Relaxed crystal structures

Rh2GaSn2 (P-3m1), relaxed in r2SCAN:
{"group": "P-3m1", "cell": {"a": 4.344, "c": 5.529}, "sites": [["Ga", "1a", 0, 0, 0], ["Rh", "2d", "1/3", "2/3", 0.1535], ["Sn", "2d", "1/3", "2/3", 0.6565]]}

Rh2In2Sb (P-3m1), relaxed in r2SCAN:
{"group": "P-3m1", "cell": {"a": 4.444, "c": 5.652}, "sites": [["Sb", "1a", 0, 0, 0], ["Rh", "2d", "1/3", "2/3", 0.1455], ["In", "2d", "1/3", "2/3", 0.6361]]}

Rh2In2Pb (P-3m1), relaxed in r2SCAN:
{"group": "P-3m1", "cell": {"a": 4.558, "c": 5.553}, "sites": [["Pb", "1a", 0, 0, 0], ["Rh", "2d", "1/3", "2/3", 0.1492], ["In", "2d", "1/3", "2/3", 0.6396]]}

Rh2In2Sn (P3m1), relaxed in r2SCAN:
{"group": "P3m1", "cell": {"a": 4.504, "c": 5.457}, "sites": [["In", "1a", 0, 0, 0], ["Rh", "1b", "1/3", "2/3", 0.1436], ["Rh", "1c", "2/3", "1/3", 0.8322], ["Sn", "1b", "1/3", "2/3", 0.6408], ["In", "1c", "2/3", "1/3", 0.3377]]}

Rh2In2Sn (Immm), relaxed in r2SCAN:
{"group": "Immm", "cell": {"a": 6.299, "b": 4.51, "c": 13.506}, "sites": [["Rh", "2a", 0, 0, 0], ["Rh", "2b", 0, 0.5, 0.5], ["Rh", "4j", 0.5, 0, 0.3449], ["Sn", "4f", 0.2615, 0.5, 0], ["In", "8m", 0.2536, 0, 0.1747]]}
